Relaxed structures from a DFT study of Pt on Ir's site at the top of the slip by 1/6[11-2] on (111) in Ir (Fm-3m)

They can include metastable forms and reference structures, such as a clean host or a free molecule. Learned potentials proposed many of the starting structures, and made any amorphous part.

A guest at one site (Ir119Pt), relaxed in r2SCAN with the slip held:
120
Lattice="8.1569 -4.7094 0 0 9.4187 0 -0.571 1.2401 22.2693" pbc="T T T"
Ir 5.438 -1.57 1.075
Ir 1.359 0.785 1.074
Ir 4.079 0.785 1.074
Ir 6.798 0.785 1.076
Ir 0.001 3.139 1.074
Ir 2.719 3.14 1.075
Ir 5.437 3.139 1.073
Ir 1.359 5.495 1.075
Ir 4.078 5.495 1.075
Ir 6.798 5.494 1.075
Ir 0 7.849 1.075
Ir 2.719 7.85 1.074
Ir 4.078 -0.786 3.292
Ir 6.796 -0.784 3.297
Ir 0 1.57 3.292
Ir 2.719 1.569 3.294
Ir 5.438 1.571 3.292
Ir 1.359 3.925 3.292
Ir 4.079 3.924 3.292
Ir 6.8 3.926 3.299
Ir 0 6.279 3.293
Ir 2.719 6.278 3.297
Ir 5.438 6.279 3.293
Ir 1.36 8.633 3.292
Ir 6.797 -2.355 5.515
Ir 2.72 0 5.514
Ir 5.437 0.001 5.517
Ir 1.359 2.356 5.514
Ir 4.079 2.355 5.513
Ir 6.797 2.353 5.514
Ir 0.001 4.709 5.514
Ir 2.72 4.707 5.518
Ir 5.436 4.71 5.514
Ir 1.359 7.064 5.515
Ir 4.078 7.066 5.514
Ir 0 9.419 5.514
Ir 5.44 -1.569 7.73
Ir 1.346 0.777 7.703
Ir 4.086 0.779 7.717
Ir 6.8 0.785 7.729
Ir 0.006 3.137 7.736
Ir 2.717 3.15 7.717
Ir 5.433 3.137 7.734
Ir 1.361 5.496 7.731
Ir 4.08 5.497 7.729
Ir 6.797 5.493 7.73
Ir -0.001 7.849 7.731
Ir 2.719 7.854 7.736
Ir 4.086 -0.808 9.939
Ir 6.794 -0.784 9.939
Ir -0.014 1.569 9.936
Ir 5.455 1.568 9.94
Ir 1.344 3.942 9.939
Ir 4.085 3.94 9.94
Ir 6.795 3.923 9.937
Ir 0.001 6.277 9.936
Ir 2.718 6.276 9.938
Ir 5.437 6.282 9.936
Ir 1.352 8.622 9.937
Pt 2.731 1.577 9.961
Ir 4.869 -1.902 12.266
Ir 7.589 -1.898 12.26
Ir 3.511 0.445 12.289
Ir 0.79 0.456 12.258
Ir 6.225 0.456 12.263
Ir 2.141 2.819 12.29
Ir 4.863 2.808 12.26
Ir 7.586 2.81 12.261
Ir 0.788 5.167 12.267
Ir 3.507 5.164 12.263
Ir 6.227 5.164 12.261
Ir 2.15 7.522 12.261
Ir 7.584 -3.47 14.467
Ir 3.508 -1.115 14.469
Ir 6.228 -1.116 14.469
Ir 2.147 1.239 14.469
Ir 4.869 1.241 14.472
Ir 7.584 1.24 14.469
Ir 0.789 3.596 14.469
Ir 3.509 3.596 14.472
Ir 6.226 3.595 14.467
Ir 4.866 5.948 14.469
Ir 2.148 5.952 14.468
Ir 0.787 8.304 14.467
Ir 6.227 -2.685 16.685
Ir 2.147 -0.33 16.685
Ir 4.867 -0.33 16.685
Ir 7.586 -0.33 16.683
Ir 0.788 2.025 16.686
Ir 3.507 2.025 16.686
Ir 6.226 2.025 16.686
Ir 2.148 4.38 16.686
Ir 4.867 4.38 16.685
Ir 7.586 4.38 16.684
Ir 0.789 6.735 16.684
Ir 3.508 6.735 16.684
Ir 4.867 -1.9 18.905
Ir 7.585 -1.899 18.905
Ir 0.789 0.455 18.905
Ir 3.507 0.455 18.905
Ir 6.226 0.456 18.908
Ir 2.148 2.81 18.907
Ir 4.867 2.81 18.905
Ir 7.586 2.81 18.906
Ir 0.788 5.165 18.905
Ir 3.508 5.164 18.907
Ir 6.226 5.165 18.907
Ir 2.148 7.519 18.906
Ir 7.586 -3.469 21.125
Ir 3.508 -1.115 21.125
Ir 6.227 -1.115 21.125
Ir 2.148 1.24 21.124
Ir 4.867 1.24 21.125
Ir 7.586 1.24 21.125
Ir 0.789 3.595 21.124
Ir 3.507 3.595 21.123
Ir 6.226 3.595 21.125
Ir 2.148 5.949 21.125
Ir 4.867 5.95 21.125
Ir 0.789 8.304 21.125

A guest at one site (Ir119Pt), relaxed in r2SCAN with the slip held:
120
Lattice="8.1569 -4.7094 0 0 9.4187 0 -0.571 1.2401 22.2693" pbc="T T T"
Ir 5.436 -1.569 1.078
Ir 1.359 0.785 1.074
Ir 4.079 0.785 1.073
Ir 6.797 0.785 1.074
Ir 0 3.14 1.073
Ir 2.72 3.14 1.073
Ir 5.439 3.14 1.077
Ir 1.359 5.493 1.077
Ir 4.079 5.494 1.074
Ir 6.797 5.494 1.073
Ir 0 7.848 1.073
Ir 2.719 7.848 1.073
Ir 4.077 -0.784 3.297
Ir 6.797 -0.784 3.293
Ir -0.001 1.57 3.29
Ir 2.72 1.57 3.291
Ir 5.438 1.57 3.294
Ir 1.36 3.922 3.298
Ir 4.078 3.925 3.294
Ir 6.8 3.926 3.299
Ir 0 6.279 3.293
Ir 2.719 6.279 3.293
Ir 5.438 6.279 3.293
Ir 1.36 8.633 3.289
Ir 6.801 -2.356 5.518
Ir 2.73 -0.006 5.497
Ir 5.438 -0.002 5.516
Ir 1.36 2.368 5.497
Ir 4.075 2.353 5.519
Ir 6.797 2.354 5.516
Ir 0 4.711 5.515
Ir 2.718 4.711 5.516
Ir 5.437 4.709 5.515
Ir 1.36 7.068 5.518
Ir 4.08 7.064 5.515
Ir -0.011 9.412 5.496
Ir 5.439 -1.57 7.735
Pt 1.353 0.781 7.723
Ir 4.1 0.786 7.734
Ir 6.798 0.784 7.733
Ir 5.438 3.14 7.735
Ir -0.006 3.156 7.734
Ir 2.73 3.157 7.734
Ir 1.36 5.495 7.735
Ir 4.078 5.495 7.732
Ir 6.776 5.494 7.733
Ir -0.01 7.83 7.734
Ir 2.73 7.835 7.734
Ir 4.075 -0.781 9.938
Ir 6.797 -0.786 9.942
Ir 5.439 1.572 9.941
Ir 1.361 3.92 9.938
Ir 4.081 3.925 9.941
Ir 6.801 3.926 9.934
Ir -0.002 6.277 9.941
Ir 2.718 6.279 9.941
Ir 5.435 6.278 9.94
Ir -0.004 1.577 9.957
Ir 2.718 1.569 9.957
Ir 1.365 8.627 9.957
Ir 4.867 -1.899 12.263
Ir 7.585 -1.902 12.261
Ir 0.791 0.457 12.266
Ir 3.509 0.454 12.267
Ir 6.226 0.456 12.264
Ir 2.147 2.812 12.268
Ir 4.866 2.81 12.263
Ir 7.586 2.81 12.262
Ir 0.789 5.165 12.263
Ir 3.508 5.164 12.264
Ir 6.227 5.164 12.261
Ir 2.145 7.52 12.26
Ir 7.585 -3.469 14.469
Ir 3.507 -1.115 14.466
Ir 6.226 -1.114 14.467
Ir 2.149 1.241 14.47
Ir 4.867 1.24 14.469
Ir 7.586 1.24 14.467
Ir 0.788 3.594 14.467
Ir 3.508 3.596 14.468
Ir 6.226 3.595 14.467
Ir 2.149 5.95 14.468
Ir 4.867 5.95 14.467
Ir 0.788 8.303 14.469
Ir 6.226 -2.684 16.683
Ir 2.148 -0.33 16.684
Ir 4.866 -0.329 16.685
Ir 7.586 -0.329 16.683
Ir 0.789 2.025 16.686
Ir 3.508 2.025 16.684
Ir 6.227 2.025 16.683
Ir 2.148 4.379 16.685
Ir 4.867 4.38 16.684
Ir 7.586 4.379 16.683
Ir 0.789 6.734 16.684
Ir 3.508 6.734 16.683
Ir 4.867 -1.9 18.905
Ir 7.586 -1.899 18.904
Ir 0.788 0.455 18.904
Ir 3.508 0.455 18.906
Ir 6.226 0.455 18.906
Ir 2.148 2.81 18.904
Ir 4.867 2.81 18.905
Ir 7.586 2.81 18.905
Ir 0.788 5.165 18.905
Ir 3.507 5.165 18.905
Ir 6.226 5.165 18.905
Ir 2.148 7.519 18.905
Ir 7.586 -3.469 21.124
Ir 3.508 -1.115 21.125
Ir 6.227 -1.115 21.123
Ir 2.148 1.24 21.123
Ir 4.867 1.24 21.125
Ir 7.586 1.24 21.125
Ir 0.788 3.595 21.124
Ir 3.506 3.594 21.122
Ir 6.226 3.595 21.125
Ir 2.148 5.95 21.125
Ir 4.867 5.949 21.125
Ir 0.788 8.305 21.122

A guest at one site (Ir119Pt), relaxed in r2SCAN with the slip held:
120
Lattice="8.1569 -4.7094 0 0 9.4187 0 -0.571 1.2401 22.2693" pbc="T T T"
Ir 5.438 -1.57 1.074
Ir 1.36 0.784 1.071
Ir 4.076 0.786 1.077
Ir 6.798 0.785 1.074
Ir -0.001 3.14 1.071
Ir 2.72 3.14 1.071
Ir 5.438 3.139 1.073
Ir 1.36 5.492 1.077
Ir 4.078 5.494 1.073
Ir 6.799 5.495 1.078
Ir 0 7.849 1.074
Ir 2.719 7.849 1.074
Ir 4.08 -0.785 3.293
Ir 6.801 -0.787 3.297
Ir -0.01 1.564 3.277
Ir 2.729 1.564 3.276
Ir 5.439 1.568 3.293
Ir 1.36 3.937 3.276
Ir 4.075 3.923 3.297
Ir 6.796 3.924 3.293
Ir 0 6.281 3.294
Ir 2.719 6.28 3.293
Ir 5.437 6.277 3.293
Ir 1.359 8.637 3.297
Ir 6.779 -2.354 5.518
Ir 2.729 -0.017 5.517
Ir 5.438 0 5.517
Pt 1.36 2.354 5.517
Ir 4.097 2.354 5.517
Ir 6.797 2.355 5.517
Ir -0.01 4.726 5.517
Ir 2.728 4.725 5.517
Ir 5.438 4.709 5.517
Ir 1.359 7.064 5.518
Ir 4.079 7.064 5.517
Ir -0.009 9.403 5.518
Ir 5.437 -1.568 7.736
Ir 4.075 0.786 7.732
Ir 6.795 0.785 7.736
Ir 5.439 3.141 7.736
Ir 1.359 5.491 7.732
Ir 4.079 5.494 7.736
Ir 6.8 5.496 7.732
Ir 0.001 7.848 7.736
Ir 2.719 7.847 7.736
Ir 1.359 0.773 7.752
Ir -0.01 3.145 7.753
Ir 2.731 3.146 7.752
Ir 4.079 -0.785 9.941
Ir 6.8 -0.785 9.936
Ir -0.002 1.569 9.943
Ir 2.72 1.568 9.945
Ir 5.438 1.57 9.94
Ir 1.358 3.926 9.945
Ir 4.075 3.923 9.935
Ir 6.797 3.924 9.941
Ir 0 6.28 9.941
Ir 2.72 6.279 9.94
Ir 5.438 6.279 9.941
Ir 1.361 8.637 9.936
Ir 4.867 -1.9 12.263
Ir 7.585 -1.899 12.265
Ir 0.788 0.454 12.264
Ir 3.508 0.456 12.264
Ir 6.227 0.455 12.26
Ir 2.147 2.81 12.265
Ir 4.868 2.81 12.261
Ir 7.586 2.81 12.263
Ir 0.789 5.164 12.264
Ir 3.508 5.165 12.261
Ir 6.227 5.165 12.263
Ir 2.148 7.52 12.26
Ir 7.586 -3.47 14.467
Ir 3.507 -1.114 14.466
Ir 6.226 -1.114 14.467
Ir 2.148 1.24 14.467
Ir 4.867 1.241 14.468
Ir 7.586 1.24 14.466
Ir 0.789 3.595 14.469
Ir 3.508 3.595 14.466
Ir 6.226 3.594 14.467
Ir 2.148 5.949 14.467
Ir 4.866 5.949 14.467
Ir 0.789 8.304 14.467
Ir 6.226 -2.684 16.683
Ir 2.148 -0.33 16.683
Ir 4.867 -0.33 16.683
Ir 7.586 -0.33 16.682
Ir 0.788 2.025 16.683
Ir 3.508 2.025 16.683
Ir 6.227 2.025 16.684
Ir 2.148 4.38 16.683
Ir 4.867 4.379 16.683
Ir 7.586 4.379 16.683
Ir 0.788 6.735 16.683
Ir 3.507 6.734 16.684
Ir 4.867 -1.9 18.905
Ir 7.586 -1.9 18.904
Ir 0.788 0.456 18.903
Ir 3.507 0.455 18.905
Ir 6.227 0.455 18.903
Ir 2.148 2.81 18.903
Ir 4.867 2.81 18.905
Ir 7.586 2.81 18.905
Ir 0.788 5.165 18.905
Ir 3.506 5.164 18.903
Ir 6.226 5.165 18.905
Ir 2.148 7.519 18.905
Ir 7.586 -3.47 21.122
Ir 3.508 -1.115 21.123
Ir 6.226 -1.114 21.122
Ir 2.148 1.239 21.122
Ir 4.865 1.241 21.127
Ir 7.586 1.24 21.122
Ir 0.788 3.595 21.123
Ir 3.508 3.595 21.122
Ir 6.226 3.595 21.123
Ir 2.148 5.95 21.122
Ir 4.868 5.95 21.126
Ir 0.788 8.302 21.126

A guest at one site (Ir119Pt), relaxed in r2SCAN with the slip held:
120
Lattice="8.1569 -4.7094 0 0 9.4187 0 -0.571 1.2401 22.2693" pbc="T T T"
Ir 5.44 -1.57 1.073
Ir 1.35 0.779 1.057
Ir 4.088 0.779 1.056
Ir 6.798 0.783 1.074
Ir 0.004 3.137 1.077
Ir 5.434 3.138 1.077
Ir 2.719 3.151 1.056
Ir 1.36 5.496 1.073
Ir 4.078 5.496 1.073
Ir 6.796 5.493 1.073
Ir -0.002 7.849 1.073
Ir 2.719 7.853 1.077
Ir 4.088 -0.802 3.295
Ir 6.797 -0.785 3.295
Ir -0.02 1.57 3.295
Pt 2.72 1.57 3.296
Ir 5.458 1.57 3.295
Ir 1.349 3.941 3.295
Ir 4.088 3.941 3.295
Ir 6.798 3.924 3.295
Ir 0 6.279 3.295
Ir 2.719 6.279 3.295
Ir 5.438 6.279 3.295
Ir 1.35 8.617 3.295
Ir 6.797 -2.353 5.519
Ir 2.719 -0.012 5.537
Ir 5.434 0.002 5.516
Ir 1.349 2.361 5.537
Ir 4.088 2.36 5.536
Ir 6.799 2.356 5.519
Ir -0.002 4.709 5.519
Ir 2.719 4.705 5.516
Ir 5.44 4.71 5.519
Ir 1.36 7.063 5.519
Ir 4.078 7.062 5.519
Ir 0.003 9.421 5.516
Ir 5.437 -1.57 7.735
Ir 1.359 0.785 7.738
Ir 4.08 0.785 7.738
Ir 6.797 0.786 7.736
Ir 0.001 3.139 7.733
Ir 2.719 3.141 7.738
Ir 5.436 3.139 7.732
Ir 1.359 5.494 7.735
Ir 4.079 5.493 7.736
Ir 6.797 5.495 7.736
Ir 0.001 7.848 7.735
Ir 2.719 7.851 7.732
Ir 4.079 -0.785 9.941
Ir 6.797 -0.787 9.937
Ir 0 1.57 9.941
Ir 2.719 1.57 9.94
Ir 5.438 1.57 9.941
Ir 1.359 3.925 9.941
Ir 4.079 3.925 9.941
Ir 6.799 3.925 9.937
Ir 0 6.279 9.94
Ir 2.717 6.28 9.937
Ir 5.438 6.279 9.94
Ir 1.36 8.633 9.94
Ir 4.867 -1.9 12.262
Ir 7.586 -1.899 12.261
Ir 0.788 0.455 12.262
Ir 3.508 0.455 12.262
Ir 6.227 0.456 12.264
Ir 2.148 2.81 12.264
Ir 4.867 2.81 12.262
Ir 7.586 2.81 12.261
Ir 0.788 5.165 12.262
Ir 3.509 5.164 12.263
Ir 6.226 5.164 12.262
Ir 2.148 7.519 12.262
Ir 7.585 -3.469 14.466
Ir 3.508 -1.115 14.466
Ir 6.227 -1.115 14.466
Ir 2.148 1.24 14.466
Ir 4.867 1.24 14.467
Ir 7.586 1.24 14.468
Ir 0.789 3.595 14.465
Ir 3.507 3.595 14.465
Ir 6.226 3.595 14.467
Ir 2.148 5.949 14.466
Ir 4.867 5.95 14.468
Ir 0.788 8.304 14.466
Ir 6.226 -2.685 16.683
Ir 2.148 -0.329 16.681
Ir 4.867 -0.33 16.683
Ir 7.587 -0.33 16.681
Ir 0.788 2.025 16.682
Ir 3.508 2.025 16.682
Ir 6.227 2.025 16.683
Ir 2.148 4.38 16.682
Ir 4.866 4.379 16.681
Ir 7.586 4.38 16.683
Ir 0.789 6.735 16.683
Ir 3.507 6.735 16.683
Ir 4.867 -1.9 18.903
Ir 7.585 -1.899 18.903
Ir 0.788 0.455 18.903
Ir 3.508 0.454 18.902
Ir 6.225 0.456 18.907
Ir 2.148 2.81 18.903
Ir 4.868 2.81 18.902
Ir 7.586 2.81 18.903
Ir 0.788 5.165 18.902
Ir 3.508 5.165 18.903
Ir 6.228 5.166 18.907
Ir 2.148 7.518 18.907
Ir 7.588 -3.468 21.126
Ir 3.508 -1.114 21.123
Ir 6.227 -1.115 21.123
Ir 2.148 1.239 21.12
Ir 4.865 1.241 21.126
Ir 7.587 1.24 21.123
Ir 0.788 3.596 21.12
Ir 3.508 3.595 21.12
Ir 6.226 3.594 21.123
Ir 2.148 5.947 21.127
Ir 4.866 5.95 21.123
Ir 0.788 8.305 21.123

A guest at one site (Ir119Pt), relaxed in r2SCAN with the slip held:
120
Lattice="8.1569 -4.7094 0 0 9.4187 0 -0.571 1.2401 22.2693" pbc="T T T"
Ir 5.438 -1.57 1.076
Pt 1.359 0.785 1.075
Ir 4.098 0.785 1.075
Ir 6.797 0.785 1.075
Ir 5.438 3.14 1.076
Ir -0.01 3.156 1.076
Ir 2.729 3.156 1.075
Ir 1.36 5.494 1.076
Ir 4.078 5.494 1.075
Ir 6.778 5.494 1.076
Ir -0.01 7.833 1.076
Ir 2.729 7.832 1.076
Ir 4.074 -0.783 3.294
Ir 6.796 -0.785 3.297
Ir -0.01 1.575 3.315
Ir 2.73 1.576 3.314
Ir 5.439 1.571 3.297
Ir 1.359 3.92 3.294
Ir 4.08 3.925 3.298
Ir 6.801 3.926 3.294
Ir 0.001 6.278 3.297
Ir 2.719 6.277 3.297
Ir 5.437 6.281 3.297
Ir 1.359 8.622 3.314
Ir 6.799 -2.356 5.516
Ir 2.72 -0.001 5.522
Ir 5.438 0.001 5.519
Ir 1.36 2.356 5.522
Ir 4.077 2.354 5.515
Ir 6.798 2.354 5.519
Ir 0 4.709 5.519
Ir 2.719 4.709 5.519
Ir 5.438 4.71 5.519
Ir 1.359 7.066 5.515
Ir 4.078 7.064 5.519
Ir -0.001 9.418 5.522
Ir 5.44 -1.57 7.732
Ir 1.36 0.785 7.735
Ir 4.079 0.785 7.736
Ir 6.797 0.785 7.735
Ir 0 3.14 7.736
Ir 2.719 3.141 7.736
Ir 5.436 3.138 7.732
Ir 1.36 5.496 7.732
Ir 4.078 5.494 7.735
Ir 6.797 5.494 7.737
Ir -0.001 7.848 7.736
Ir 2.719 7.849 7.736
Ir 4.077 -0.784 9.941
Ir 6.797 -0.785 9.938
Ir 0.001 1.57 9.941
Ir 2.719 1.57 9.939
Ir 5.438 1.57 9.939
Ir 1.36 3.924 9.94
Ir 4.079 3.925 9.939
Ir 6.798 3.925 9.941
Ir 0 6.279 9.939
Ir 2.719 6.279 9.939
Ir 5.437 6.279 9.939
Ir 1.359 8.634 9.939
Ir 4.867 -1.899 12.261
Ir 7.586 -1.9 12.261
Ir 0.788 0.455 12.261
Ir 3.507 0.455 12.263
Ir 6.227 0.456 12.262
Ir 2.148 2.81 12.261
Ir 4.867 2.81 12.261
Ir 7.586 2.81 12.262
Ir 0.788 5.164 12.262
Ir 3.508 5.165 12.261
Ir 6.226 5.165 12.262
Ir 2.148 7.519 12.261
Ir 7.586 -3.469 14.466
Ir 3.508 -1.115 14.466
Ir 6.227 -1.115 14.465
Ir 2.148 1.24 14.465
Ir 4.867 1.24 14.466
Ir 7.586 1.24 14.466
Ir 0.788 3.595 14.466
Ir 3.507 3.594 14.464
Ir 6.226 3.595 14.466
Ir 2.148 5.95 14.466
Ir 4.867 5.949 14.466
Ir 0.789 8.305 14.465
Ir 6.226 -2.684 16.681
Ir 2.148 -0.33 16.681
Ir 4.866 -0.329 16.685
Ir 7.585 -0.329 16.68
Ir 0.788 2.025 16.681
Ir 3.508 2.025 16.68
Ir 6.226 2.025 16.682
Ir 2.149 4.38 16.681
Ir 4.868 4.381 16.685
Ir 7.586 4.379 16.681
Ir 0.788 6.733 16.685
Ir 3.507 6.734 16.682
Ir 4.867 -1.9 18.903
Ir 7.585 -1.899 18.9
Ir 0.789 0.454 18.9
Ir 3.505 0.456 18.906
Ir 6.227 0.456 18.903
Ir 2.149 2.81 18.9
Ir 4.867 2.809 18.903
Ir 7.586 2.81 18.903
Ir 0.788 5.162 18.907
Ir 3.507 5.165 18.903
Ir 6.228 5.166 18.907
Ir 2.148 7.52 18.903
Ir 7.575 -3.475 21.105
Ir 3.509 -1.115 21.123
Ir 6.23 -1.117 21.126
Ir 2.158 1.235 21.106
Ir 4.868 1.239 21.123
Ir 7.586 1.242 21.123
Ir 0.789 3.606 21.106
Ir 3.504 3.593 21.126
Ir 6.225 3.594 21.122
Ir 4.866 5.948 21.123
Ir 2.148 5.951 21.122
Ir 0.788 8.308 21.126
